Relaxed surfaces of CuInS2 (I-42d)

Miller indices refer to the conventional cell with roughly a = 5.5 Å, c = 11.1 Å. A slab's termination, or an adsorbate's site, needn't be the most stable one. Unless it was free, the lattice is the bulk crystal's, which may come from another functional.

A (001) slab with Cu4S4 beyond the crystal's formula (10 Cu, 6 In and 16 S atoms, net moment 2.3 μB), relaxed in r2SCAN+rVV10:
32
Lattice="5.4963 0 0 0 10.9927 0 0 0 28.2018" pbc="T T F"
S 1.293 1.558 8.521
S 4.174 9.41 8.552
Cu 2.741 10.989 8.644
In 5.483 10.988 9.897
Cu 2.442 2.229 10.277
Cu 3.063 8.717 10.333
S 1.337 3.941 11.224
S 4.173 6.988 11.218
S 4.188 1.545 11.477
S 1.328 9.498 11.495
In 2.785 5.435 12.495
Cu 5.385 8.117 12.693
In 2.726 0.069 12.841
Cu 0.126 2.893 12.761
S 1.212 6.782 13.996
S 4.261 4.122 14.101
S 4.31 9.619 14.101
S 1.212 1.463 14.205
Cu 0.126 5.351 15.441
In 2.726 8.176 15.361
Cu 5.385 0.127 15.509
In 2.785 2.809 15.707
S 4.188 6.7 16.724
S 1.328 9.74 16.707
S 4.173 1.257 16.984
S 1.337 4.303 16.978
Cu 2.442 6.015 17.925
Cu 3.063 10.521 17.869
In 5.483 8.249 18.305
Cu 2.741 8.249 19.558
S 4.174 9.827 19.65
S 1.293 6.687 19.681

A (001) slab with Cu2S2 beyond the crystal's formula (6 Cu, 4 In and 10 S atoms, net moment 1.5 μB), relaxed in r2SCAN+rVV10:
20
Lattice="5.4963 0 0 0 5.4963 0 0 0 28.2018" pbc="T T F"
Cu 0 2.748 8.432
S 3.904 1.364 8.517
S 1.592 4.133 8.517
In 0 0 9.784
Cu 2.748 2.748 9.915
S 1.522 1.349 11.344
S 3.974 4.147 11.344
Cu 2.748 0 12.713
In 0 2.748 12.685
S 4.122 1.217 14.101
S 1.374 4.28 14.101
Cu 0 0 15.489
In 2.748 2.748 15.517
S 1.226 1.349 16.858
S 4.27 4.147 16.858
Cu 0 2.748 18.287
In 2.748 0 18.418
S 4.34 1.364 19.685
S 1.156 4.133 19.685
Cu 2.748 2.748 19.77

A (001) slab with Cu2S4 beyond the crystal's formula (10 Cu, 8 In and 20 S atoms, net moment 1.3 μB), relaxed in r2SCAN+rVV10:
38
Lattice="5.4963 0 0 0 10.9927 0 0 0 28.2018" pbc="T T F"
Cu 2.765 10.979 8.402
S 1.396 1.61 8.492
S 4.144 9.365 8.484
S 3.409 4.673 8.705
S 2.064 6.317 8.711
In 0.013 -0.001 9.717
In 5.48 5.494 9.945
Cu 2.868 8.156 9.949
Cu 2.63 2.843 9.977
S 4.118 1.552 11.248
S 1.386 9.426 11.244
S 1.253 3.952 11.457
S 4.23 7.057 11.451
In 2.776 10.962 12.597
In 2.712 5.533 12.705
Cu 5.391 2.676 12.768
Cu 0.101 8.32 12.761
S 1.241 1.32 14.041
S 4.218 4.122 14.101
S 4.267 9.619 14.101
S 1.241 6.925 14.161
Cu 5.391 5.568 15.433
Cu 0.101 10.917 15.441
In 2.712 2.712 15.497
In 2.776 8.275 15.605
S 1.253 4.293 16.745
S 4.23 1.188 16.75
S 4.118 6.693 16.954
S 1.386 9.811 16.958
Cu 2.63 5.401 18.225
Cu 2.868 0.088 18.253
In 5.48 2.75 18.257
In 0.013 8.246 18.485
S 2.064 1.927 19.491
S 3.409 3.572 19.496
S 1.396 6.634 19.71
S 4.144 9.873 19.718
Cu 2.765 8.258 19.8

A (001) slab with Cu2 beyond the crystal's formula (10 Cu, 8 In and 16 S atoms, net moment 0.9 μB), relaxed in r2SCAN+rVV10:
34
Lattice="5.4963 0 0 0 10.9927 0 0 0 28.2018" pbc="T T F"
Cu 2.628 0.13 8.519
S 1.165 1.67 8.47
S 3.969 9.461 8.557
In 5.394 0.025 9.796
In 0.884 6.447 9.755
Cu 2.375 2.277 10.215
Cu 2.889 8.491 10.285
S 1.347 4.056 11.215
S 4.152 6.948 11.285
S 4.127 1.56 11.409
S 1.247 9.532 11.411
Cu 0.094 2.835 12.667
In 2.806 5.401 12.656
Cu 5.417 8.18 12.724
In 2.707 0.041 12.757
S 1.218 6.798 14.05
S 4.353 4.122 14.101
S 4.25 9.619 14.101
S 1.218 1.446 14.152
In 2.707 8.203 15.445
Cu 5.417 0.065 15.478
In 2.806 2.843 15.545
Cu 0.094 5.409 15.534
S 4.127 6.685 16.793
S 1.247 9.705 16.791
S 4.152 1.296 16.916
S 1.347 4.188 16.987
Cu 2.889 10.746 17.917
Cu 2.375 5.968 17.986
In 0.884 1.797 18.447
In 5.394 8.219 18.406
S 3.969 9.777 19.645
S 1.165 6.575 19.732
Cu 2.628 8.114 19.682

A (001) slab with S4 beyond the crystal's formula (4 Cu, 4 In and 12 S atoms), relaxed in r2SCAN+rVV10:
20
Lattice="5.4963 0 0 0 5.4963 0 0 0 30.9742" pbc="T T F"
S 5.496 2.612 8.868
S 4.137 1.474 9.97
S 1.359 3.751 9.968
In 0 5.36 11.274
Cu 2.746 2.612 11.357
S 1.544 1.192 12.72
S 3.952 4.031 12.72
In 0 2.612 14.062
Cu 2.749 5.359 14.149
S 4.122 1.106 15.487
S 1.374 4.118 15.487
Cu 5.496 5.359 16.825
In 2.748 2.612 16.912
S 1.204 1.192 18.254
S 4.292 4.031 18.254
Cu 0.002 2.612 19.617
In 2.748 5.36 19.7
S 4.108 1.474 21.005
S 1.389 3.751 21.006
S 2.749 2.612 22.106

A (001) slab with Cu2 beyond the crystal's formula (12 Cu, 10 In and 20 S atoms), relaxed in r2SCAN+rVV10:
42
Lattice="5.4963 0 0 0 10.9927 0 0 0 28.2018" pbc="T T F"
In 4.602 1.816 6.92
Cu 2.827 0.075 8.275
Cu 2.773 5.572 8.345
S 1.371 7.144 8.407
S 4.212 9.469 8.442
S 1.325 1.552 8.606
S 4.157 3.985 8.568
In 0.133 5.575 9.805
Cu 2.82 8.252 9.804
Cu 2.784 2.766 9.947
In 0.013 10.888 9.948
S 1.392 3.991 11.342
S 4.173 7.039 11.3
S 4.164 1.516 11.352
S 1.464 9.422 11.355
In 2.785 0.003 12.729
Cu 0.041 2.755 12.705
In 2.811 5.504 12.68
Cu 0.038 8.227 12.696
S 1.253 1.39 14.108
S 4.323 4.122 14.101
S 1.253 6.855 14.093
S 4.345 9.619 14.101
Cu 0.038 0.017 15.506
In 2.811 2.74 15.522
Cu 0.041 5.489 15.497
In 2.785 8.241 15.473
S 4.164 6.728 16.849
S 1.464 9.815 16.847
S 4.173 1.206 16.902
S 1.392 4.253 16.86
Cu 2.784 5.478 18.255
In 0.013 8.349 18.254
In 0.133 2.67 18.397
Cu 2.82 10.985 18.398
S 4.157 4.259 19.634
S 1.325 6.693 19.596
S 1.371 1.101 19.794
S 4.212 9.768 19.76
Cu 2.773 2.672 19.856
Cu 2.827 8.17 19.927
In 4.602 6.428 21.282

A (001) slab (8 Cu, 8 In and 16 S atoms), relaxed in r2SCAN+rVV10:
32
Lattice="5.4963 0 0 0 10.9927 0 0 0 28.2018" pbc="T T F"
Cu 0 0 8.299
S 3.911 1.415 8.365
S 1.585 9.578 8.365
Cu 2.748 0 9.794
In 5.055 2.39 10.21
In 0.441 8.602 10.21
S 1.522 1.362 11.335
S 3.914 4.241 11.27
S 1.583 6.751 11.27
S 3.975 9.63 11.335
Cu 2.775 2.816 12.657
In 0 5.496 12.695
Cu 2.721 8.177 12.657
In 0 0 12.796
S 4.122 1.591 14.101
S 1.374 3.966 14.101
S 4.122 7.027 14.101
S 1.374 9.402 14.101
In 2.748 0 15.406
Cu 5.47 2.816 15.545
In 2.748 5.496 15.507
Cu 0.027 8.177 15.545
S 1.227 1.362 16.867
S 4.331 4.241 16.932
S 1.165 6.751 16.932
S 4.27 9.63 16.867
In 3.189 2.39 17.992
In 2.307 8.602 17.992
Cu 0 0 18.408
S 4.334 1.415 19.837
S 1.163 9.578 19.837
Cu 2.748 0 19.903

A (001) slab with Cu2In2 beyond the crystal's formula (12 Cu, 12 In and 20 S atoms), relaxed in r2SCAN+rVV10:
44
Lattice="5.4963 0 0 0 10.9927 0 0 0 28.2018" pbc="T T F"
In 0.887 0.891 6.832
In 0.887 6.387 6.832
Cu 2.606 2.664 8.221
Cu 2.606 8.16 8.221
S 4.19 1.271 8.483
S 1.137 4.169 8.512
S 4.19 6.767 8.483
S 1.137 9.666 8.512
Cu 5.481 2.617 9.837
Cu 5.481 8.114 9.837
In 2.767 5.363 9.974
In 2.767 10.86 9.974
S 1.218 1.304 11.312
S 4.302 3.988 11.341
S 1.218 6.8 11.312
S 4.302 9.484 11.341
In 2.744 2.648 12.732
Cu 0.008 5.41 12.689
In 2.744 8.145 12.732
Cu 0.008 10.907 12.689
S 4.122 1.102 14.101
S 1.374 4.203 14.101
S 4.122 6.599 14.101
S 1.374 9.699 14.101
In 0.005 2.648 15.47
Cu 2.741 5.41 15.512
In 0.005 8.145 15.47
Cu 2.741 10.907 15.512
S 1.53 1.304 16.89
S 3.943 3.988 16.861
S 1.53 6.8 16.89
S 3.943 9.484 16.861
In 5.477 5.363 18.228
In 5.477 10.86 18.228
Cu 2.764 2.617 18.365
Cu 2.764 8.114 18.365
S 4.054 1.271 19.719
S 1.611 4.169 19.69
S 4.054 6.767 19.719
S 1.611 9.666 19.69
Cu 0.142 2.664 19.98
Cu 0.142 8.16 19.98
In 1.861 0.891 21.37
In 1.861 6.387 21.37
